Relaxed structures: Fm-3m Ir2P(100) on P63/mmc Ru(0001)

5 cells of Ir2P(100) on 12 of Ru(0001), with [001] along [11-20]; the film is strained by +1.4% and −2.4% in the plane and +0.3% along its normal. The learned potential PET-MAD placed the film on the substrate, for up to three pairs of terminations. DFT then relaxed up to 6 Å on each side of the interface, with the rest of the substrate held and the rest of the film rigid, and the same atoms of each slab alone.

The interface (50 Ir, 25 P and 72 Ru atoms), relaxed in r2SCAN+rVV10:
147
Lattice="5.3983 0 0 -2.6992 14.0253 0 0 0 38.4" pbc="T T F"
Ru 0.001 1.557 6.675
Ru 2.7 1.557 6.675
Ru 1.35 3.895 6.675
Ru 4.05 3.895 6.675
Ru 0.001 6.232 6.675
Ru 2.7 6.232 6.675
Ru -1.349 8.57 6.675
Ru 1.35 8.57 6.675
Ru 0.001 10.907 6.675
Ru 2.7 10.907 6.675
Ru -1.349 13.245 6.675
Ru 1.35 13.245 6.675
Ru 1.35 0.779 8.727
Ru 4.049 0.779 8.727
Ru 0 3.117 8.727
Ru 2.699 3.117 8.727
Ru 1.35 5.455 8.727
Ru 4.049 5.455 8.727
Ru 0 7.792 8.727
Ru 2.699 7.792 8.727
Ru -1.349 10.13 8.727
Ru 1.35 10.13 8.727
Ru 0 12.467 8.727
Ru 2.699 12.467 8.727
Ru -0.001 1.557 10.879
Ru 2.699 1.557 10.879
Ru 1.349 3.895 10.879
Ru 4.048 3.895 10.879
Ru -0.001 6.232 10.879
Ru 2.699 6.232 10.879
Ru -1.35 8.57 10.879
Ru 1.349 8.57 10.879
Ru -0.001 10.907 10.879
Ru 2.698 10.907 10.879
Ru -1.35 13.245 10.879
Ru 1.349 13.245 10.879
Ru 1.348 0.788 13.01
Ru 4.048 0.782 13.001
Ru 0.004 3.125 12.998
Ru 2.703 3.136 13.007
Ru 1.349 5.475 13.013
Ru 4.047 5.475 13.014
Ru 0.01 7.813 13.028
Ru 2.7 7.803 13.018
Ru -1.349 10.14 13.026
Ru 1.357 10.13 13.015
Ru 0.009 12.465 13.037
Ru 2.706 12.466 13.017
Ru -0.01 1.553 15.114
Ru 2.693 1.567 15.104
Ru 1.351 3.886 15.123
Ru 4.074 3.898 15.107
Ru -0.022 6.242 15.134
Ru -1.331 8.554 15.141
Ru 1.366 13.248 15.133
Ru -1.331 13.259 15.126
Ru 2.692 6.217 15.166
Ru 1.38 8.559 15.184
Ru 0.012 10.9 15.156
Ru 2.697 10.922 15.158
Ru 3.963 0.747 17.182
Ru 1.364 0.805 17.202
Ru 0.088 3.039 17.201
Ru 2.708 3.096 17.154
Ru 1.296 5.41 17.197
Ru 4.003 5.401 17.247
Ru -1.363 10.171 17.192
Ru 2.775 12.439 17.224
Ru 2.77 7.746 17.278
Ru 0.034 7.81 17.265
Ru 1.375 10.188 17.262
Ru 0.043 12.443 17.268
Ir 2.439 0.133 19.436
Ir 4.254 3.578 19.405
Ir -0.212 6.21 19.402
Ir 1.476 8.476 19.423
Ir -1.137 8.809 19.404
Ir -1.124 11.541 19.448
Ir 5.151 0.777 19.465
Ir 1.586 2.944 19.474
Ir 2.493 5.735 19.47
Ir 1.502 11.987 19.456
P 0.513 10.236 20.74
P 3.287 1.835 20.817
P 0.636 4.594 20.859
P 3.159 7.456 20.889
P -2.211 13.028 20.852
Ir 1.904 0.379 22.177
Ir 4.603 0.458 22.203
Ir 1.901 3.163 22.225
Ir 4.595 3.266 22.18
Ir 1.914 5.979 22.222
Ir -0.785 6.063 22.154
Ir 1.813 8.82 22.193
Ir -0.869 8.859 22.175
Ir -0.854 11.616 22.192
Ir 1.835 11.648 22.199
P 0.536 1.812 23.595
P 3.251 4.621 23.595
P 0.506 7.429 23.588
P 3.209 10.233 23.582
P 0.514 13.033 23.584
Ir 1.874 0.413 24.964
Ir 4.573 0.413 24.964
Ir 1.874 3.218 24.964
Ir 4.573 3.218 24.964
Ir -0.825 6.023 24.964
Ir 1.874 6.023 24.964
Ir -0.825 8.828 24.964
Ir 1.874 8.828 24.964
Ir -0.825 11.633 24.964
Ir 1.874 11.633 24.964
P 3.224 1.816 26.351
P 0.524 4.621 26.351
P 3.224 7.426 26.351
P 0.524 10.231 26.351
P -2.175 13.036 26.351
Ir 1.874 0.411 27.721
Ir 4.574 0.412 27.72
Ir 1.875 3.217 27.72
Ir 4.574 3.217 27.721
Ir -0.824 6.022 27.72
Ir 1.875 6.022 27.721
Ir -0.825 8.827 27.721
Ir 1.875 8.827 27.72
Ir -0.824 11.632 27.72
Ir 1.874 11.632 27.721
P 0.526 1.816 29.109
P 3.225 4.621 29.109
P 0.526 7.426 29.109
P 3.225 10.231 29.109
P 0.526 13.036 29.109
Ir 1.876 0.412 30.491
Ir 4.575 0.412 30.49
Ir 1.875 3.217 30.49
Ir 4.575 3.217 30.491
Ir -0.824 6.022 30.49
Ir 1.876 6.022 30.491
Ir -0.823 8.827 30.491
Ir 1.875 8.827 30.49
Ir -0.824 11.632 30.49
Ir 1.876 11.632 30.491
P 3.224 1.813 31.752
P 0.525 4.618 31.752
P 3.224 7.423 31.752
P 0.525 10.228 31.752
P -2.174 13.033 31.752

The strained slab of Fm-3m Ir2P(100) alone (50 Ir and 25 P atoms), relaxed in r2SCAN+rVV10:
75
Lattice="5.3983 0 0 -2.6992 14.0253 0 0 0 25.6" pbc="T T F"
Ir 2.131 0.394 6.716
Ir 4.974 1.035 6.668
Ir 1.495 3.026 6.68
Ir 4.178 3.672 6.686
Ir 2.22 5.695 6.662
Ir -0.476 6.355 6.662
Ir 1.476 8.38 6.686
Ir -1.209 9.022 6.676
Ir 2.271 11.018 6.669
Ir -0.566 11.649 6.714
P -2.162 13.032 7.756
P 3.269 1.876 7.982
P 0.515 4.659 7.969
P 3.213 7.388 7.966
P 0.567 10.17 7.985
Ir 4.642 0.413 9.299
Ir 1.935 11.63 9.306
Ir 1.932 0.4 9.372
Ir 1.882 3.199 9.37
Ir 4.587 3.256 9.372
Ir 1.906 5.984 9.373
Ir -0.794 6.061 9.37
Ir -0.82 8.846 9.372
Ir 1.886 8.787 9.37
Ir -0.775 11.647 9.37
P 0.559 1.791 10.732
P 3.256 10.252 10.732
P 0.576 13.035 10.713
P 3.251 4.615 10.756
P 0.551 7.428 10.756
Ir 1.909 0.412 12.115
Ir 4.608 0.412 12.115
Ir 1.909 3.217 12.115
Ir 4.608 3.217 12.115
Ir -0.79 6.022 12.115
Ir 1.909 6.022 12.115
Ir -0.79 8.827 12.115
Ir 1.909 8.827 12.115
Ir -0.79 11.632 12.115
Ir 1.909 11.632 12.115
P 3.259 1.814 13.502
P 0.559 4.619 13.502
P 3.259 7.424 13.502
P 0.559 10.229 13.502
P -2.14 13.034 13.502
Ir 1.909 0.41 14.872
Ir 4.609 0.411 14.872
Ir 1.91 3.216 14.872
Ir 4.609 3.215 14.872
Ir -0.789 6.021 14.872
Ir 1.909 6.02 14.872
Ir -0.79 8.825 14.872
Ir 1.91 8.826 14.872
Ir -0.789 11.631 14.872
Ir 1.909 11.63 14.872
P 0.561 1.814 16.26
P 3.26 4.619 16.26
P 0.561 7.424 16.26
P 3.26 10.229 16.26
P 0.561 13.034 16.26
Ir 1.911 0.41 17.642
Ir 4.61 0.41 17.642
Ir 1.91 3.215 17.642
Ir 4.61 3.215 17.642
Ir -0.789 6.02 17.642
Ir 1.911 6.02 17.642
Ir -0.788 8.825 17.642
Ir 1.91 8.825 17.642
Ir -0.789 11.63 17.642
Ir 1.911 11.63 17.642
P 3.259 1.812 18.903
P 0.56 4.617 18.903
P 3.259 7.422 18.903
P 0.56 10.227 18.903
P -2.139 13.032 18.903
